Relaxed structures from a DFT study of an O vacancy near the interface of amorphous Al2O3 on β-Ga2O3(-201)

They can include metastable forms and reference structures, such as a clean host or a free molecule. Learned potentials proposed many of the starting structures, and made any amorphous part.

A periodic cell (Al48Ga60O161, charge +1, net moment 1 μB), relaxed in r2SCAN:
269
Lattice="10.5862 0 0 0.3246 10.5813 0 0 0 25.3893" pbc="T T T"
Al 0.467 9.955 0.028
Ga 5.98 8.703 0.134
Ga 3.689 6.674 0.233
Ga 9.888 2.269 0.349
Ga 7.844 0.163 0.419
Ga 1.705 4.253 0.437
O 3.396 4.867 0.808
O 5.461 6.957 0.772
O 7.615 9.096 1.028
O 0.999 2.685 1.063
O 0.418 5.537 1.053
O 4.775 9.976 1.094
O 9.603 0.487 1.171
O 6.203 4.04 1.184
O 8.398 6.148 1.159
O 6.668 1.454 1.269
O 3.882 1.921 1.26
O 2.612 7.713 1.275
O 10.492 8.509 1.304
O 1.858 10.445 1.31
O 8.783 3.398 1.376
Ga 6.454 5.897 2.031
Ga 4.341 3.777 2.103
Ga 2.081 1.617 2.236
Ga 1.043 7.2 2.245
Ga 8.697 8.038 2.187
Ga 3.212 9.289 2.18
Ga 5.07 0.808 2.447
Ga 7.273 2.909 2.518
Ga 9.374 4.96 2.476
Ga 10.849 10.123 2.631
O 4.937 5.327 3.131
O 7.124 7.373 3.147
O 2.76 3.229 3.159
O 3.321 0.388 3.305
O 5.508 2.533 3.349
O 9.899 6.724 3.255
O 7.672 4.646 3.367
O 2.078 6.04 3.418
O 4.296 8.194 3.408
O 1.496 8.842 3.405
O 9.265 9.458 3.449
O 0.634 1.091 3.48
O 10.523 3.931 3.544
O 6.466 10.259 3.505
O 8.341 1.767 3.597
Ga 3.783 6.508 3.969
Ga 5.992 8.541 4.023
Ga 1.655 4.373 4.072
Ga 7.802 0.106 4.165
Ga 10.02 2.273 4.161
Ga 9.757 6.885 5.134
Ga 3.195 0.521 5.167
Ga 5.38 2.649 5.215
Ga 7.565 4.771 5.223
Ga 1.383 8.956 5.253
O 4.9 0.954 5.717
O 7.083 3.079 5.749
O 9.275 5.205 5.722
O 0.855 7.277 5.735
O 3.072 9.428 5.748
O 4.221 3.845 5.941
O 1.492 4.489 5.933
O 6.407 5.965 5.943
O 3.666 6.608 5.868
O 8.606 8.058 5.942
O 5.864 8.71 5.9
O 7.689 0.26 6.001
O 2.061 1.718 5.964
O 9.875 2.393 6.002
O 10.792 10.17 5.977
Ga 4.852 5.383 6.947
Ga 4.099 8.35 6.948
Ga 0.505 1.134 6.991
Ga 8.108 2.026 7.021
Ga 2.679 3.253 6.977
Ga 10.291 4.143 6.994
Ga 1.899 6.233 6.96
Ga 7.054 7.488 6.961
Ga 9.235 9.586 6.989
Ga 6.257 10.48 6.98
O 9.319 0.773 8.006
O 6.547 1.442 8.008
O 0.92 2.899 7.997
O 8.732 3.571 8.016
O 3.105 5.02 7.986
O 0.351 5.659 8.006
O 5.278 7.12 7.976
O 2.527 7.778 7.958
O 7.46 9.224 7.99
O 4.717 9.889 7.982
O 1.542 0.06 8.217
O 3.724 2.188 8.206
O 5.893 4.317 8.209
O 8.085 6.419 8.212
O 10.27 8.518 8.218
Ga 3.24 0.504 8.763
Ga 5.403 2.643 8.792
Ga 7.576 4.758 8.806
Ga 9.777 6.844 8.795
Ga 1.382 8.957 8.773
Ga 5.17 7.241 9.843
Ga 9.195 0.898 9.863
Ga 0.788 3.033 9.856
Ga 2.977 5.14 9.855
Ga 7.346 9.349 9.853
O 0.304 1.348 10.413
O 2.489 3.458 10.408
O 4.669 5.574 10.435
O 6.859 7.671 10.426
O 9.035 9.796 10.419
O 3.119 0.63 10.624
O 8.036 2.1 10.632
O 10.211 4.227 10.63
O 3.999 8.428 10.608
O 1.249 9.081 10.633
O 6.184 10.559 10.608
O 5.292 2.763 10.655
O 7.468 4.881 10.674
O 1.82 6.327 10.654
O 9.659 6.974 10.662
Ga 1.348 0.267 11.627
Ga 6.478 1.514 11.638
Ga 2.451 7.858 11.649
Ga 4.635 9.97 11.613
Ga 3.527 2.397 11.662
Ga 8.664 3.643 11.654
Ga 5.693 4.515 11.705
Ga 0.255 5.75 11.679
Ga 7.887 6.613 11.711
Ga 10.079 8.722 11.662
O 1.984 1.791 12.646
O 10.7 10.273 12.635
O 4.731 1.157 12.713
O 6.925 3.28 12.735
O 4.125 3.941 12.673
O 6.32 6.049 12.708
O 8.523 8.156 12.667
O 2.871 9.596 12.66
O 7.509 0.441 12.844
O 9.702 2.576 12.847
O 9.107 5.386 12.784
O 0.676 7.514 12.771
O 5.666 8.902 12.832
O 1.29 4.667 12.854
O 3.451 6.833 12.944
Ga 9.211 0.892 13.347
Ga 0.818 2.988 13.388
Ga 7.356 9.338 13.392
Ga 2.959 5.137 13.451
Ga 5.151 7.254 13.45
Al 2.781 9.71 14.425
Al 4.661 1.191 14.51
Al 6.87 3.357 14.523
Al 9.129 5.453 14.607
Al 0.548 7.612 14.578
O 6.287 1.742 15.021
O 4.437 10.136 14.952
O 1.281 0.215 15.148
O 8.516 3.831 15.129
O 10.765 5.947 15.118
O 2.152 8.208 15.139
O 9.066 0.984 15.193
O 0.731 2.892 15.222
O 5.658 4.51 15.203
O 7.246 9.473 15.24
O 2.867 5.026 15.265
O 8.008 6.646 15.319
O 5.327 7.349 15.302
O 3.515 2.285 15.353
O 9.979 8.731 15.374
Al 6.423 6.047 15.908
Al 1.848 1.687 15.997
Al 7.297 0.619 16.093
Al 4.052 3.877 16.075
Al 5.562 9.018 16.144
Al 9.648 2.691 16.22
Al 10.48 10.324 16.164
Al 1.348 5.136 16.442
Al 8.46 8.276 16.41
Al 2.327 8.275 16.933
O 5.638 0.098 17.081
O 0.096 1.343 17.124
O 7.952 2.144 17.195
O 10.47 4.147 17.187
O 3.937 8.995 17.242
O 8.736 10.156 17.204
O 1.502 6.758 17.348
O 6.75 8.065 17.326
O 2.644 4.157 17.444
O 6.909 5.24 17.404
O 2.59 1.003 17.541
O 1.024 9.413 17.455
O 5.089 3.493 17.634
O 9.306 7.184 17.693
Al 4.056 0.074 17.866
Al 6.949 3.423 18.092
Al 1.057 0.391 18.28
Al 8.195 5.953 18.362
Al 7.815 0.642 18.748
Al 3.834 4.109 18.7
Al 0.314 7.443 18.667
Al 10.216 4.114 18.918
O 8.456 4.261 18.99
Al 6.647 8.315 19.089
O 6.563 2.011 19.267
O 10.699 5.76 19.548
O 4.296 0.359 19.645
O 2.1 7.912 19.63
O 4.196 5.545 19.662
O 7.49 6.843 19.721
O 4.933 8.312 19.699
O 7.533 9.714 19.663
O 9.152 0.743 19.852
O 0.499 2.894 19.853
O 10.285 8.606 19.91
O 1.171 0.173 19.955
O 3.579 2.95 20.037
Al 3.599 7.162 20.076
Al 5.083 1.87 20.204
Al 1.967 3.084 20.817
Al 4.362 9.635 20.792
Al 9.04 9.665 20.831
Al 10.539 1.298 20.886
Al 1.208 9.105 20.859
Al 5.066 5.402 21.333
Al 0.338 5.839 21.29
Al 8.014 6.547 21.39
O 1.701 4.686 21.642
O 9.248 5.27 21.835
O 4.107 6.898 21.783
O 2.89 9.423 21.787
O 5.432 1.621 21.94
O 1.61 1.839 21.948
O 8.636 8.093 21.921
O 10.587 10.273 21.902
O 0.899 7.344 21.995
O 6.437 6.283 22.1
O 5.54 9.383 22.067
O 9.518 2.246 22.225
O 7.812 0.045 22.285
O 4.32 4.369 22.634
Al 6.163 0.133 22.733
Al 5.505 7.708 22.841
Al 5.587 3.139 22.917
Al 8.904 3.762 22.895
Al 2.674 4.778 23.145
Al 9.265 0.678 23.204
O 7.189 3.717 23.486
Al 3.1 9.433 23.575
Al 1.75 1.74 23.679
Al 0.991 7.384 23.73
Al 8.64 8.314 23.677
O 6.927 8.007 23.992
O 3.07 0.555 24.103
O 2.106 3.43 24.134
O 2.236 6.155 24.182
O 9.874 7.06 24.232
O 4.282 8.194 24.181
O 0.246 1.048 24.347
O 1.524 8.967 24.264
O 9.761 4.171 24.4
O 9.414 9.758 24.388
O 5.278 2.438 24.49
O 6.202 10.539 24.481
O 8.269 1.691 24.67
Al 4.489 0.957 25.19
Al 6.864 2.883 25.226
Al 9.595 5.678 25.297

A periodic cell (Al48Ga60O161, charge +2), relaxed in r2SCAN:
269
Lattice="10.5862 0 0 0.3246 10.5813 0 0 0 25.3893" pbc="T T T"
Al 0.534 9.938 0.031
Ga 6.013 8.687 0.166
Ga 9.937 2.239 0.329
Ga 3.737 6.636 0.297
Ga 7.862 0.157 0.39
Ga 1.771 4.213 0.478
O 5.505 6.933 0.79
O 3.444 4.845 0.858
O 7.679 9.073 1.01
O 9.643 0.472 1.148
O 1.028 2.654 1.06
O 0.494 5.503 1.072
O 8.473 6.112 1.141
O 4.847 9.986 1.106
O 8.688 3.362 1.231
O 6.212 4.053 1.244
O 6.721 1.444 1.291
O 3.928 1.917 1.282
O 2.65 7.709 1.282
O 10.539 8.5 1.305
O 1.905 10.437 1.311
Ga 4.377 3.756 2.145
Ga 6.46 5.872 2.071
Ga 2.116 1.598 2.245
Ga 8.737 8.031 2.193
Ga 3.246 9.283 2.194
Ga 1.079 7.198 2.26
Ga 5.098 0.79 2.48
Ga 9.379 4.981 2.486
Ga 7.282 2.889 2.562
Ga 10.874 10.117 2.625
O 7.156 7.355 3.141
O 2.767 3.217 3.167
O 4.956 5.315 3.183
O 3.344 0.372 3.313
O 9.92 6.726 3.258
O 5.525 2.513 3.377
O 7.707 4.625 3.372
O 2.095 6.034 3.425
O 4.326 8.178 3.406
O 1.521 8.839 3.408
O 9.295 9.451 3.448
O 0.661 1.079 3.479
O 10.527 3.906 3.49
O 6.5 10.234 3.511
O 8.38 1.753 3.588
Ga 3.794 6.504 3.994
Ga 6.019 8.52 4.034
Ga 1.653 4.367 4.065
Ga 7.831 0.095 4.169
Ga 10.05 2.259 4.17
Ga 9.748 6.895 5.139
Ga 3.184 0.517 5.177
Ga 5.37 2.646 5.243
Ga 7.563 4.772 5.235
Ga 1.372 8.964 5.254
O 4.891 0.947 5.719
O 7.081 3.076 5.742
O 9.277 5.206 5.707
O 0.846 7.284 5.733
O 3.063 9.424 5.75
O 4.206 3.846 5.944
O 1.475 4.488 5.922
O 6.394 5.962 5.939
O 3.653 6.608 5.88
O 8.586 8.064 5.932
O 5.852 8.702 5.903
O 7.678 0.266 5.998
O 2.048 1.72 5.958
O 9.87 2.4 5.999
O 10.776 10.179 5.966
Ga 0.49 1.139 6.991
Ga 8.09 2.028 7.022
Ga 2.661 3.253 6.977
Ga 10.278 4.146 6.991
Ga 4.837 5.381 6.953
Ga 1.883 6.235 6.957
Ga 7.035 7.49 6.962
Ga 4.082 8.348 6.955
Ga 9.216 9.595 6.983
Ga 6.24 10.479 6.982
O 9.296 0.78 7.998
O 6.523 1.448 8.008
O 0.903 2.904 7.992
O 8.711 3.579 8.007
O 3.08 5.016 7.984
O 0.333 5.664 8.001
O 5.256 7.112 7.981
O 2.508 7.776 7.962
O 7.438 9.226 7.985
O 4.7 9.885 7.984
O 1.526 0.065 8.205
O 3.702 2.189 8.21
O 5.867 4.313 8.212
O 8.061 6.418 8.2
O 10.248 8.527 8.201
Ga 3.222 0.502 8.762
Ga 5.378 2.643 8.807
Ga 7.55 4.76 8.803
Ga 9.751 6.854 8.77
Ga 1.359 8.964 8.756
Ga 0.743 3.035 9.847
Ga 2.935 5.136 9.846
Ga 5.124 7.23 9.846
Ga 7.291 9.359 9.844
Ga 9.138 0.912 9.85
O 0.249 1.353 10.397
O 2.437 3.466 10.423
O 6.811 7.679 10.418
O 8.98 9.809 10.404
O 4.615 5.571 10.456
O 3.077 0.624 10.618
O 7.957 2.104 10.606
O 10.148 4.231 10.597
O 9.612 6.996 10.634
O 3.957 8.419 10.61
O 1.209 9.091 10.61
O 6.124 10.56 10.599
O 5.226 2.776 10.676
O 7.404 4.891 10.667
O 1.785 6.321 10.663
Ga 1.299 0.262 11.596
Ga 6.416 1.51 11.639
Ga 8.592 3.647 11.621
Ga 0.183 5.76 11.628
Ga 2.405 7.867 11.638
Ga 10.022 8.735 11.624
Ga 4.591 9.958 11.617
Ga 3.475 2.391 11.666
Ga 5.629 4.519 11.734
Ga 7.816 6.63 11.695
O 1.921 1.786 12.614
O 2.823 9.595 12.644
O 10.649 10.269 12.617
O 4.677 1.148 12.709
O 6.864 3.282 12.739
O 4.043 3.953 12.732
O 9.036 5.419 12.731
O 6.263 6.055 12.725
O 0.638 7.548 12.726
O 8.479 8.159 12.674
O 7.439 0.426 12.834
O 9.62 2.564 12.793
O 1.171 4.68 12.844
O 5.619 8.883 12.85
O 3.392 6.852 12.99
Ga 9.142 0.88 13.314
Ga 0.737 2.969 13.329
Ga 2.826 5.171 13.401
Ga 7.305 9.331 13.426
Ga 5.107 7.249 13.515
Al 2.739 9.706 14.403
Al 4.611 1.159 14.506
Al 6.864 3.345 14.532
Al 9.019 5.523 14.528
Al 0.471 7.734 14.499
O 4.383 10.109 14.941
O 6.224 1.752 15.02
O 10.636 6.08 15.03
O 1.214 0.182 15.12
O 0.636 2.844 15.14
O 8.514 3.89 15.055
O 2.08 8.228 15.146
O 8.995 0.983 15.155
O 5.629 4.496 15.2
O 3.424 2.266 15.272
O 2.658 4.994 15.273
O 9.901 8.775 15.35
O 7.189 9.469 15.277
O 7.926 6.654 15.365
O 5.273 7.328 15.38
Al 3.99 3.905 15.773
Al 1.743 1.653 15.999
Al 6.366 6.012 16.006
Al 9.59 2.667 16.101
Al 10.46 10.351 16.113
Al 7.214 0.681 16.16
Al 5.5 9.043 16.198
Al 1.156 5.39 16.258
Al 8.407 8.282 16.4
O 0.05 1.382 17.025
Al 2.277 8.373 16.953
O 5.539 0.153 17.051
O 7.979 2.305 17.054
O 0.151 4.219 17.161
O 8.705 10.172 17.194
O 1.503 6.804 17.327
O 3.892 9.048 17.287
O 6.745 8.094 17.395
O 3.908 4.025 17.45
O 6.884 5.163 17.479
O 0.919 9.446 17.492
O 2.457 1.031 17.562
O 9.315 7.183 17.707
Al 3.962 0.162 17.905
Al 8.208 5.931 18.349
Al 0.787 0.469 18.404
Al 7.329 3.277 18.441
Al 0.346 7.46 18.679
Al 8.114 0.364 18.816
Al 10.475 4.176 18.885
Al 4.388 4.205 19.026
O 8.719 4.296 18.983
O 6.95 1.623 19.239
Al 6.73 8.295 19.16
O 9.672 0.788 19.466
O 4.449 0.498 19.645
O 5.977 3.724 19.63
O 0.29 5.796 19.573
O 2.177 7.962 19.614
O 0.686 2.927 19.829
O 4.267 5.726 19.841
O 7.551 6.785 19.762
O 5.03 8.43 19.773
O 7.817 9.548 19.765
O 1.415 0.15 19.987
O 10.383 8.567 19.982
Al 5.416 1.983 20.144
O 3.7 2.989 20.131
Al 3.669 7.336 20.176
Al 2.12 3.093 20.828
Al 1.357 9.133 20.842
Al 4.47 9.814 20.817
Al 0.149 1.291 20.899
Al 9.166 9.42 21.028
Al 0.474 5.832 21.317
Al 5.065 5.6 21.439
Al 8.11 6.466 21.418
O 1.829 4.683 21.697
O 9.368 5.226 21.833
O 3.016 9.455 21.813
O 5.694 1.744 21.93
O 4.182 7.054 21.912
O 10.676 10.262 21.864
O 1.684 1.86 21.973
O 1.031 7.332 22.027
O 8.748 7.971 22.038
O 6.516 6.282 22.118
O 5.657 9.491 22.086
O 7.945 -0.001 22.245
O 9.593 2.207 22.16
O 4.489 4.375 22.59
Al 6.317 0.209 22.746
Al 9.034 3.724 22.889
Al 5.609 7.821 22.884
Al 5.715 3.149 23.033
Al 9.366 0.66 23.196
Al 2.809 4.753 23.181
O 7.318 3.762 23.483
Al 3.204 9.466 23.606
Al 1.849 1.741 23.703
Al 1.124 7.371 23.759
Al 8.739 8.233 23.798
O 7.011 7.997 24.032
O 3.191 0.589 24.116
O 2.254 3.415 24.171
O 2.402 6.158 24.198
O 4.418 8.297 24.235
O 0.332 1.033 24.327
O 10.009 7.009 24.274
O 1.626 8.971 24.274
O 9.903 4.116 24.392
O 9.514 9.723 24.369
O 6.022 0 24.494
O 8.342 1.655 24.611
O 5.414 2.477 24.577
Al 4.61 0.978 25.23
Al 7.041 2.928 25.33
Al 9.695 5.616 25.308

A periodic cell (Al48Ga60O161, charge +2), relaxed in r2SCAN:
269
Lattice="10.5862 0 0 0.3246 10.5813 0 0 0 25.3893" pbc="T T T"
Al 0.427 9.911 0.037
Ga 5.921 8.68 0.162
Ga 9.869 2.204 0.337
Ga 3.637 6.588 0.329
Ga 7.785 0.125 0.363
Ga 1.654 4.199 0.489
O 5.416 6.92 0.734
O 3.345 4.813 0.853
O 7.595 9.033 0.961
O 9.567 0.435 1.146
O 0.954 2.631 1.079
O 0.43 5.533 1.073
O 8.41 6.105 1.14
O 4.786 9.982 1.103
O 8.62 3.336 1.229
O 6.656 1.424 1.287
O 3.885 1.925 1.272
O 6.15 4.049 1.257
O 2.583 7.706 1.284
O 10.47 8.479 1.299
O 1.838 10.423 1.318
Ga 6.395 5.867 2.048
Ga 4.319 3.742 2.144
Ga 8.674 8.022 2.171
Ga 3.194 9.282 2.188
Ga 2.063 1.584 2.25
Ga 1.018 7.193 2.272
Ga 5.058 0.781 2.461
Ga 9.325 4.98 2.485
Ga 7.228 2.879 2.572
Ga 10.822 10.108 2.633
O 7.087 7.35 3.108
O 2.716 3.204 3.167
O 4.891 5.321 3.155
O 3.304 0.371 3.309
O 9.868 6.72 3.263
O 5.481 2.504 3.382
O 7.667 4.614 3.378
O 2.048 6.028 3.428
O 4.279 8.174 3.399
O 1.47 8.83 3.412
O 9.233 9.438 3.429
O 0.608 1.069 3.483
O 10.483 3.903 3.483
O 6.458 10.226 3.505
O 8.337 1.744 3.588
Ga 3.747 6.503 3.997
Ga 5.973 8.515 4.031
Ga 1.611 4.359 4.068
Ga 7.787 0.086 4.171
Ga 10.005 2.257 4.171
Ga 9.744 6.884 5.147
Ga 3.182 0.513 5.178
Ga 7.559 4.761 5.243
Ga 5.366 2.636 5.25
Ga 1.368 8.955 5.262
O 4.89 0.936 5.722
O 7.079 3.065 5.747
O 9.275 5.195 5.712
O 0.845 7.273 5.737
O 3.062 9.417 5.746
O 4.209 3.846 5.945
O 1.47 4.482 5.926
O 6.397 5.962 5.939
O 3.649 6.607 5.883
O 8.59 8.06 5.938
O 5.851 8.698 5.902
O 7.68 0.257 6.003
O 2.049 1.716 5.961
O 9.868 2.394 6.003
O 10.777 10.172 5.974
Ga 0.497 1.133 6.995
Ga 8.101 2.023 7.031
Ga 2.666 3.253 6.979
Ga 10.284 4.143 7
Ga 4.843 5.382 6.955
Ga 1.888 6.235 6.97
Ga 7.043 7.486 6.966
Ga 4.088 8.35 6.96
Ga 9.225 9.587 6.993
Ga 6.25 10.476 6.99
O 9.315 0.777 8.008
O 6.537 1.444 8.008
O 0.916 2.901 7.998
O 8.724 3.575 8.014
O 3.095 5.02 7.987
O 0.341 5.66 8.007
O 5.274 7.12 7.979
O 2.517 7.779 7.964
O 7.455 9.226 7.992
O 4.709 9.886 7.986
O 1.538 0.062 8.214
O 3.719 2.189 8.202
O 5.89 4.317 8.207
O 8.082 6.42 8.207
O 10.264 8.521 8.216
Ga 3.234 0.508 8.764
Ga 5.396 2.647 8.795
Ga 7.57 4.762 8.81
Ga 9.771 6.848 8.797
Ga 1.374 8.962 8.776
Ga 5.177 7.251 9.846
Ga 9.202 0.911 9.865
Ga 0.796 3.045 9.857
Ga 2.983 5.151 9.857
Ga 7.352 9.361 9.856
O 0.311 1.36 10.415
O 2.496 3.469 10.412
O 4.675 5.585 10.437
O 6.865 7.684 10.429
O 9.041 9.81 10.42
O 3.126 0.645 10.624
O 8.044 2.117 10.628
O 10.221 4.242 10.627
O 4.008 8.441 10.609
O 1.255 9.096 10.633
O 6.193 10.575 10.608
O 5.298 2.778 10.657
O 7.474 4.897 10.675
O 1.828 6.341 10.652
O 9.665 6.987 10.662
Ga 1.359 0.282 11.626
Ga 6.488 1.532 11.633
Ga 8.675 3.66 11.648
Ga 2.459 7.872 11.645
Ga 4.644 9.987 11.607
Ga 3.539 2.414 11.664
Ga 5.702 4.532 11.707
Ga 0.265 5.766 11.675
Ga 7.898 6.629 11.712
Ga 10.09 8.739 11.66
O 10.713 10.289 12.639
O 4.746 1.181 12.715
O 1.998 1.804 12.652
O 6.941 3.3 12.732
O 4.137 3.956 12.68
O 6.332 6.066 12.715
O 8.535 8.174 12.667
O 2.886 9.615 12.656
O 7.521 0.467 12.845
O 9.714 2.6 12.847
O 9.124 5.407 12.785
O 0.691 7.533 12.766
O 5.675 8.927 12.833
O 1.3 4.689 12.859
O 3.459 6.852 12.946
Ga 9.226 0.914 13.339
Ga 0.832 3.006 13.38
Ga 5.16 7.279 13.44
Ga 7.368 9.362 13.377
Ga 2.971 5.156 13.451
Al 2.807 9.741 14.416
Al 4.685 1.226 14.509
Al 6.899 3.382 14.513
Al 9.16 5.481 14.602
Al 0.573 7.645 14.566
O 6.314 1.774 15.029
O 4.46 10.172 14.957
O 8.54 3.863 15.138
O 0.206 5.985 15.127
O 2.178 8.238 15.132
O 1.306 0.235 15.158
O 9.09 1.023 15.189
O 0.756 2.913 15.217
O 5.678 4.53 15.194
O 7.273 9.507 15.229
O 2.887 5.052 15.271
O 8.037 6.678 15.31
O 5.35 7.381 15.296
O 3.544 2.315 15.371
O 10.009 8.768 15.363
Al 6.446 6.071 15.868
Al 1.871 1.712 15.996
Al 7.329 0.643 16.076
Al 4.081 3.913 16.075
Al 5.589 9.052 16.134
Al 9.691 2.724 16.211
Al 10.508 10.359 16.156
Al 1.378 5.183 16.444
Al 8.487 8.319 16.378
Al 2.354 8.321 16.917
O 5.671 0.136 17.085
O 0.123 1.372 17.125
O 7.997 2.173 17.215
O 10.517 4.18 17.188
O 3.963 9.036 17.242
O 8.777 10.197 17.188
O 6.79 8.116 17.312
O 6.933 5.275 17.371
O 1.545 6.806 17.361
O 2.607 1.041 17.548
O 2.677 4.223 17.47
O 1.045 9.436 17.473
O 5.124 3.555 17.654
O 9.341 7.231 17.673
Al 4.084 0.125 17.85
Al 7.004 3.487 18.066
Al 1.075 0.42 18.291
Al 8.199 6.026 18.311
Al 0.331 7.479 18.639
Al 7.901 0.732 18.716
Al 3.871 4.181 18.704
Al 10.27 4.174 18.922
O 8.505 4.356 18.978
Al 6.719 8.411 19.065
O 6.634 2.131 19.29
O 0.193 5.812 19.549
O 4.32 0.486 19.635
O 7.603 9.803 19.632
O 4.245 5.61 19.72
O 7.492 6.91 19.674
O 2.214 7.966 19.686
O 5.001 8.483 19.674
O 9.242 0.785 19.823
O 0.573 2.954 19.865
O 10.34 8.62 19.915
O 1.248 0.2 19.968
Al 3.752 7.287 20.034
O 3.708 3.07 20.103
Al 5.166 1.93 20.205
Al 2.042 3.128 20.831
Al 9.081 9.682 20.788
Al 4.342 9.782 20.774
Al 10.601 1.327 20.895
Al 1.258 9.118 20.875
Al 5.057 5.468 21.342
Al 0.442 5.869 21.288
Al 8.05 6.299 21.265
O 6.707 5.188 21.548
O 1.823 4.732 21.661
O 9.421 5.214 21.842
O 4.532 7.078 21.767
O 2.929 9.463 21.827
O 5.643 1.889 21.934
O 8.546 7.916 21.865
O 10.63 10.266 21.885
O 1.665 1.88 21.96
O 0.976 7.378 22.007
O 5.55 9.674 22.038
O 7.863 0.008 22.242
O 9.563 2.229 22.238
O 4.396 4.43 22.633
Al 6.256 0.345 22.736
Al 9.029 3.765 22.935
Al 5.447 8.115 22.904
Al 5.775 3.334 23.04
Al 9.303 0.637 23.198
Al 2.734 4.758 23.202
Al 8.636 8.233 23.603
Al 3.06 9.559 23.625
Al 1.753 1.774 23.701
O 7.365 3.813 23.689
Al 1.035 7.391 23.745
O 6.885 7.923 23.903
O 3.107 0.652 24.127
O 2.137 3.441 24.176
O 2.357 6.207 24.163
O 9.909 7.018 24.208
O 4.295 8.421 24.21
O 0.266 1.015 24.339
O 1.523 8.983 24.281
O 9.413 9.682 24.337
O 9.922 4.134 24.433
O 5.403 2.503 24.527
O 6.268 10.576 24.467
O 8.283 1.61 24.617
Al 4.564 1.031 25.2
Al 7.019 2.933 25.347
Al 9.634 5.653 25.295
